Relaxed structures: amorphous In52Ga40Zn8 oxide

A learned potential made each cell by melting and quenching, and DFT then relaxed it at 0 K.

A cell of the glass, with its volume free (Ga17In21O60Zn3), relaxed in r2SCAN+rVV10:
101
Lattice="10.8405 0 0 0 10.8405 0 0 0 10.8405" pbc="T T T"
Ga 0.462 1.313 0.307
In 2.336 3.606 0.301
Ga 8.935 7.612 0.371
O 10.807 7.636 0.43
In 8.574 4.426 0.537
O 4.469 3.434 0.633
O 0.832 10.3 0.626
O 2.822 5.598 0.912
O 2.84 8.44 0.906
O 8.615 9.359 0.942
O 9.487 1.098 0.987
Ga 4.66 5.171 1.161
In 5.52 1.782 1.31
O 4.061 0.227 1.484
Ga 6.908 9.924 1.465
O 0.902 2.635 1.642
O 8.398 6.318 1.554
O 7.437 3.237 1.763
In 1.535 7.072 1.877
O 5.846 8.561 1.979
In 10.249 9.962 2.197
O 0.271 5.534 2.536
O 6.909 0.54 2.618
In 3.976 9.282 2.563
Zn 8.591 1.717 2.667
O 5.379 5.705 2.744
Zn 6.749 7.216 3.067
O 0.275 8.354 3.215
Ga 0.695 2.035 3.38
O 5.061 2.648 3.35
In 9.572 6.67 3.445
O 10.253 0.71 3.538
In 6.615 4.111 3.593
O 2.842 7.745 3.578
O 8.422 8.498 3.566
O 2.72 4.661 3.981
O 2.347 1.813 4.143
Ga 0.911 4.893 4.175
O 7.852 5.702 4.216
O 7.802 2.47 4.441
O 4.568 10.194 4.41
In 6.082 1.115 4.476
O 10.769 3.367 4.472
In 4.039 6.269 4.511
Ga 3.702 3.208 4.712
O 5.737 7.548 4.892
O 0.094 6.257 5.163
In 1.197 8.008 5.181
O 5.254 4.671 5.3
Ga 8.616 9.066 5.276
In 2.895 0.351 5.475
O 7.179 10.346 5.557
O 4.464 1.692 5.714
Ga 5.595 9.181 5.668
In 9.232 3.116 5.881
In 6.86 5.999 6.134
O 10.196 9.227 6.23
O 3.012 6.893 6.326
O 1.975 9.569 6.258
O 7.953 7.774 6.469
O 3.038 3.724 6.592
O 9.444 1.157 6.758
O 7.976 4.415 6.983
Ga 7.74 0.607 7.067
O 1.856 1.323 7.171
O 6.583 1.981 7.229
O 4.844 9.724 7.225
O 10.667 3.664 7.433
Ga 1.583 3.114 7.567
In 0.284 10.834 7.607
In 4.465 2.181 7.711
In 3.795 5.389 7.791
O 5.66 6.569 7.82
In 3.181 8.531 7.776
In 9.277 8.072 7.98
Ga 7.006 3.549 8.367
O 7.466 10.262 8.441
O 5.154 3.924 8.511
O 0.267 7.377 8.612
Ga 9.912 3.067 9.022
O 2.064 4.263 9.026
O 1.889 9.737 9.001
Ga 5.712 10.298 9.047
O 2.964 6.882 9.086
O 9.959 9.736 9.12
O 4.526 0.86 9.223
Zn 0.744 5.688 9.22
O 10.598 1.384 9.356
O 8.202 2.448 9.369
Ga 6.553 6.41 9.414
O 8.011 7.553 9.623
O 7.392 4.842 9.743
O 4.552 9.083 9.788
Ga 0.572 8.878 10.006
In 8.616 0.387 10.05
O 2.137 1.73 10.35
O 10.355 4.378 10.278
Ga 3.883 7.524 10.542
In 3.083 10.726 10.505
O 6.571 0.203 10.832
O 5.342 6.446 10.822

A cell of the glass, with its volume free (Ga16In22O60Zn3), relaxed in r2SCAN+rVV10:
101
Lattice="10.7901 0 0 0 10.7901 0 0 0 10.7901" pbc="T T T"
O 0.574 1.906 0.03
In 7.165 0.84 0.164
In 4.639 3.871 0.181
O 3.49 8.652 0.436
O 5.359 1.952 0.453
O 9.176 10.654 0.495
Ga 5.341 8.643 0.573
In 2.246 5.742 0.993
O 2.921 0.408 1.209
In 10.065 8.596 1.2
In 7.302 5.715 1.324
O 2.993 3.745 1.521
Ga 2.065 9.422 1.529
O 1.292 7.605 1.71
O 8.018 1.77 1.789
In 1.748 2.091 1.814
O 5.995 7.262 1.763
O 5.722 9.955 1.951
O 5.842 4.202 2.115
Ga 9.601 0.82 2.243
O 0.276 10.272 2.352
O 8.554 8.529 2.619
O 0.946 5.12 2.842
O 8.685 5.653 2.759
O 3.476 6.147 2.764
O 10.712 2.267 2.86
In 4.149 0.154 3.066
In 6.742 2.551 3.174
Ga 4.99 7.032 3.295
In 4.067 4.069 3.394
O 2.583 9.522 3.437
O 3.095 1.951 3.547
Ga 1.62 6.721 3.498
In 7.111 9.74 3.516
In 9.999 4.267 3.578
O 8.966 0.22 3.966
O 6.003 0.726 4.038
In 8.931 7.228 4.236
O 0.194 7.646 4.216
O 8.31 3.102 4.365
O 4.976 8.548 4.387
In 0.339 9.759 4.404
O 5.86 6.062 4.664
O 2.763 4.258 4.898
O 5.595 3.219 5.002
Ga 9.496 1.73 5.069
In 1.732 2.516 5.116
O 2.715 7.075 5.055
O 7.441 8.444 5.231
Ga 3.248 8.905 5.166
O 0.489 0.813 5.393
O 9.017 5.542 5.449
O 10.577 3.324 5.483
In 7.11 4.615 5.729
O 3.747 10.73 5.717
Ga 5.925 7.517 5.94
In 5.458 1.254 6.033
O 9.927 8.976 6.007
Ga 2.617 5.57 6.123
O 1.725 9.223 6.29
O 0.84 5.648 6.483
O 8.562 1.179 6.594
In 8.31 9.886 6.72
Ga 10.047 4.664 6.881
In 0.416 7.628 6.858
O 6.234 10.24 6.99
O 2.352 2.271 7.076
O 4.492 7.907 7.139
In 1.585 0.322 7.239
O 6.643 6.283 7.297
O 8.193 3.787 7.399
Zn 4.311 9.841 7.43
O 3.616 4.972 7.501
O 4.93 1.693 7.976
Ga 3.804 3.161 7.98
Ga 9.313 1.994 8.09
O 9.746 6.187 8.094
O 10.61 3.346 8.27
O 10.566 0.531 8.427
O 8.306 8.946 8.562
In 4.837 6.253 8.661
O 2.966 10.366 8.741
O 1.325 7.409 8.772
Zn 6.449 9.35 8.75
Ga 7.262 3.717 9.025
O 5.467 4.087 8.995
In 7.989 6.922 8.989
O 8.02 2.059 9.45
Ga 1.09 3.247 9.61
Ga 0.035 6.365 9.611
Zn 2.358 8.703 9.635
O 2.945 2.822 9.659
O 6.039 7.667 9.8
In 3.994 0.833 10.102
Ga 10.696 0.256 10.235
O 7.662 5.123 10.185
O 5.714 10.291 10.196
O 0.881 4.93 10.386
O 3.902 5.777 10.504
O 9.497 7.134 10.663
O 0.875 9.556 10.706

A cell of the glass, with its volume free (Ga16In22O60Zn3), relaxed in r2SCAN+rVV10:
101
Lattice="10.9087 0 0 0 10.9087 0 0 0 10.9087" pbc="T T T"
O 3.102 4.959 0.061
O 8.219 10.783 0.087
In 5.169 4.432 0.269
O 5.72 6.46 0.518
Ga 3.945 1.624 0.967
O 9.54 2.266 0.968
O 9.849 5.028 1.02
O 5.026 9.137 1.002
Ga 9.752 0.425 1.116
O 7.027 3.771 1.071
In 6.577 10.54 1.254
In 7.757 5.712 1.405
O 1.582 6.542 1.473
O 4.511 3.142 1.849
Ga 2.506 4.977 1.888
In 1.963 9.804 1.974
O 1.395 3.561 2.16
In 4.722 7.525 2.244
O 0.417 0.462 2.326
O 3.228 0.626 2.346
O 0.249 8.727 2.43
In 10.586 6.718 2.49
O 8.505 7.2 2.609
O 8.616 10.747 2.647
Ga 6.362 3.017 2.75
In 10.064 3.294 2.671
O 6.145 0.989 2.762
O 3.84 5.757 2.896
In 1.798 1.886 3.345
O 3.147 8.668 3.306
O 6.468 4.879 3.393
O 8.153 2.695 3.683
O 9.806 5.025 3.734
O 6.007 8.081 3.764
In 10.304 9.951 3.821
Ga 8.129 0.881 4.156
In 4.748 0.631 4.306
O 0.874 6.635 4.326
Ga 7.749 7.581 4.27
O 0.225 2.656 4.44
O 5.446 2.744 4.619
Zn 8.047 4.507 4.599
In 4.669 4.764 4.554
Ga 2.012 7.988 4.624
O 9.15 8.607 4.95
O 2.835 1.174 5.019
O 2.608 4.242 5.015
In 0.519 4.761 5.083
O 9.628 0.445 5.227
O 1.044 9.472 5.315
O 6.791 0.548 5.428
Zn 4.898 8.255 5.368
O 7.807 6.137 5.471
O 4.499 10.133 5.924
O 3.159 7.633 6.07
Zn 10.602 1.814 6.23
Ga 6.337 2.113 6.345
O 6.592 8.222 6.349
In 2.775 2.843 6.497
O 4.89 5.405 6.572
In 2.469 10.475 6.633
O 10.473 3.968 6.68
O 7.347 3.638 6.849
In 10.135 9.022 6.755
O 4.667 2.349 7.09
Ga 7.747 6.992 7.072
In 6.487 10.022 7.23
O 1.417 1.426 7.27
In 3.258 6.288 7.637
O 9.509 7.146 7.619
Ga 9.066 3.586 7.736
Ga 5.999 4.608 7.819
O 9.5 1.831 7.941
O 8.524 9.735 7.854
O 2.733 4.312 8.041
O 0.842 9.617 8.01
O 6.662 0.994 8.129
O 6.77 6.185 8.456
O 3.392 10.907 8.575
In 4.849 1.651 9.034
In 8.618 0.436 9.08
O 5.89 8.897 9.145
O 5.518 3.68 9.308
In 1.486 1.08 9.36
O 8.949 4.412 9.36
O 3.106 7.469 9.4
O 0.847 5.539 9.524
In 9.792 6.406 9.547
Ga 2.015 4.03 9.724
Ga 0.601 9.397 9.819
O 0.583 2.893 9.928
Ga 6.557 7.371 9.94
In 4.071 9.434 9.987
O 10.671 0.103 10.26
O 3.071 2.233 10.278
Ga 1.765 6.769 10.549
O 0.147 7.828 10.488
Ga 9.979 3.613 10.679
O 8.199 7.097 10.68
O 2.167 9.861 10.819
O 5.17 0.659 10.867

A cell of the glass, with its volume free (Ga17In21O60Zn3), relaxed in r2SCAN+rVV10:
101
Lattice="10.9144 0 0 0 10.9144 0 0 0 10.9144" pbc="T T T"
O 9.184 8.21 0
O 6.503 6.337 0.11
O 5.305 0.793 0.192
O 9.543 4.852 0.32
Ga 4.262 10.128 0.31
Ga 7.315 7.998 0.44
Ga 4.058 2.589 0.615
In 7.327 4.462 0.65
In 1.245 4.794 0.724
Ga 4.789 6.868 0.722
O 0.252 10.796 0.765
O 5.397 8.719 0.91
O 2.728 9.241 0.898
O 8.08 10.913 1.013
In 9.799 1.423 1.127
O 2.984 3.962 1.345
O 5.606 3.341 1.388
O 8.249 2.725 1.561
O 3.34 1.299 1.84
O 0.241 2.94 1.76
Ga 1.363 9.9 1.93
In 6.582 1.464 2.045
O 0.202 8.483 2.124
O 7.688 8.252 2.236
In 9.271 9.543 2.41
O 4.785 6.496 2.481
In 9.647 4.254 2.612
O 0.44 5.45 2.576
In 2.029 2.694 2.827
O 7.667 5.056 2.752
O 5.628 10.807 2.919
In 5.75 8.548 3.088
In 5.205 4.524 3.189
O 9.563 0.637 3.255
Ga 3.829 0.198 3.415
O 1.807 10.861 3.414
In 0.288 7.161 3.735
O 3.857 9.22 3.738
O 6.42 2.517 4.013
O 3.458 3.71 4.052
O 9.319 6.552 4.425
O 10.236 9.208 4.499
In 8.335 1.705 4.626
O 1.172 2.311 4.707
O 9.182 3.681 4.669
Ga 7.935 5.269 4.711
O 6.041 5.532 4.838
O 6.814 8.652 4.84
In 0.358 0.139 4.913
O 2.003 7.069 4.874
O 3.872 1.249 4.978
In 3.117 8.709 5.527
Ga 2.88 2.833 5.632
In 8.761 8.175 5.587
Ga 5.533 1.872 5.668
O 6.926 0.652 5.844
O 9.862 1.218 6.078
In 10.823 3.225 6.171
Ga 6.41 9.835 6.191
Ga 5.286 5.087 6.441
Ga 2.207 5.973 6.392
O 1.807 10.148 6.437
O 3.492 4.662 6.531
O 0.585 5.171 6.459
O 8.129 5.714 6.602
O 6.09 3.431 6.705
O 4.721 9.368 6.817
O 7.859 9.25 7.135
O 1.835 2.569 7.163
Zn 9.973 5.908 7.25
O 10.263 7.858 7.181
O 4.559 1.477 7.378
O 2.781 7.487 7.385
Zn 0.98 8.702 7.552
O 9.527 3.406 7.819
In 3.25 0.009 7.894
O 5.738 6.208 7.888
In 9.125 1.314 8.079
Ga 7.438 5.446 8.326
In 4.722 7.923 8.516
In 5.727 2.647 8.652
In 8.95 8.599 8.744
O 9.976 10.408 8.68
O 7.203 1.175 8.752
Ga 2.228 2.782 8.956
O 8.978 6.347 9.007
O 2.02 0.948 9.362
O 1.309 9.22 9.366
O 4.224 9.78 9.395
O 7.074 4.051 9.48
Zn 10.139 3.647 9.639
O 6.919 8.745 9.623
O 3.943 3 9.723
O 1.13 4.017 9.714
Ga 0.457 0.023 9.821
O 10.145 1.71 9.978
O 3.643 7.022 10.215
In 6.943 10.73 10.187
Ga 2.076 8.022 10.482
Ga 9.929 6.567 10.66
O 0.849 6.667 10.723
